Relaxed structures: R-3m AgInO2(01-12) on P42/mnm TiO2(100)

3 cells of AgInO2(01-12) on 5 of TiO2(100), with [20-2-1] along [012]; the film is strained by +4.0% and +0.8% in the plane and −2.6% along its normal. The learned potential PET-MAD placed the film on the substrate, for up to three pairs of terminations. DFT then relaxed up to 6 Å on each side of the interface, with the rest of the substrate held and the rest of the film rigid, and the same atoms of each slab alone.

The strained slab of R-3m AgInO2(01-12) alone (27 Ag, 27 In and 54 O atoms), relaxed in r2SCAN+rVV10:
108
Lattice="-5.9148 4.5875 0 -2.9574 -9.175 0 0 0 35.84" pbc="T T F"
O -5.279 -6.169 6.939
O -2.322 -4.641 6.939
O -5.28 1.477 6.939
In -4.332 -4.364 7.448
In -1.375 -2.835 7.449
In -4.333 3.282 7.449
Ag -4.412 -8.006 7.497
Ag -7.37 -1.89 7.498
Ag -4.413 -0.36 7.497
O -6.472 -3.814 7.785
O -3.515 -2.284 7.785
O -0.558 -0.755 7.785
O -4.258 -4.493 9.579
O -1.301 -2.964 9.579
O -4.259 3.153 9.579
In -6.36 -4.044 9.971
In -3.403 -2.515 9.971
In -0.446 -0.986 9.971
Ag -3.399 -6.344 10.066
Ag -6.357 -0.228 10.066
Ag -3.4 1.301 10.066
O -8.45 -3.618 10.483
O -5.492 -2.088 10.483
O -2.535 -0.559 10.483
O -6.187 -4.395 12.088
O -3.229 -2.866 12.088
O -6.187 3.251 12.088
Ag -5.306 -6.252 12.626
Ag -2.349 -4.722 12.626
In -8.265 -3.958 12.627
In -5.308 -2.429 12.627
In -2.35 -0.9 12.627
Ag -5.306 1.394 12.626
O -7.386 -1.992 13.166
O -4.429 -0.463 13.166
O -1.472 1.066 13.166
O -8.032 -4.402 14.735
O -5.074 -2.873 14.735
O -2.117 -1.344 14.735
Ag -4.194 -4.73 15.273
Ag -1.237 -3.2 15.273
In -7.152 -2.436 15.274
In -4.195 -0.907 15.274
In -1.238 0.622 15.274
Ag -4.194 2.916 15.273
O -3.316 -6.587 15.812
O -6.274 -0.47 15.812
O -3.316 1.059 15.812
O -6.919 -2.88 17.381
O -3.962 -1.351 17.381
O -1.005 0.178 17.381
In -3.083 -7.031 17.92
Ag -6.039 -4.737 17.919
Ag -3.082 -3.207 17.919
In -6.04 -0.914 17.92
In -3.083 0.615 17.92
Ag -6.039 2.909 17.919
O -5.161 -6.594 18.459
O -2.204 -5.065 18.459
O -5.161 1.052 18.459
O -2.849 -7.475 20.027
O -5.807 -1.358 20.027
O -2.849 0.171 20.027
In -4.928 -7.038 20.566
In -1.97 -5.509 20.566
Ag -7.884 -4.744 20.566
Ag -4.926 -3.215 20.566
Ag -1.969 -1.685 20.566
In -4.928 0.608 20.566
O -4.049 -5.072 21.105
O -7.006 1.045 21.105
O -4.049 2.574 21.105
O -4.694 -7.482 22.674
O -7.652 -1.365 22.674
O -4.694 0.164 22.674
In -3.815 -5.516 23.213
Ag -6.771 -3.222 23.212
Ag -3.814 -1.693 23.212
Ag -0.857 -0.163 23.212
In -6.772 0.601 23.213
In -3.815 2.13 23.213
O -5.894 -5.079 23.752
O -2.936 -3.55 23.752
O -5.894 2.567 23.752
O -3.629 -5.862 25.349
O -6.586 0.255 25.349
O -3.629 1.784 25.349
Ag -2.765 -7.724 25.772
Ag -5.722 -1.608 25.772
Ag -2.765 -0.079 25.772
In -5.715 -5.44 25.869
In -2.758 -3.91 25.869
In -5.715 2.206 25.869
O -7.816 -4.99 26.254
O -4.859 -3.461 26.254
O -1.901 -1.932 26.254
O -5.605 -5.668 28.052
O -2.647 -4.139 28.052
O -5.605 1.978 28.052
Ag -4.708 -7.592 28.353
In -7.744 -5.116 28.392
In -4.787 -3.587 28.392
In -1.83 -2.058 28.392
Ag -7.665 -1.475 28.353
Ag -4.708 0.054 28.353
O -6.796 -3.313 28.912
O -3.838 -1.784 28.912
O -0.881 -0.255 28.912
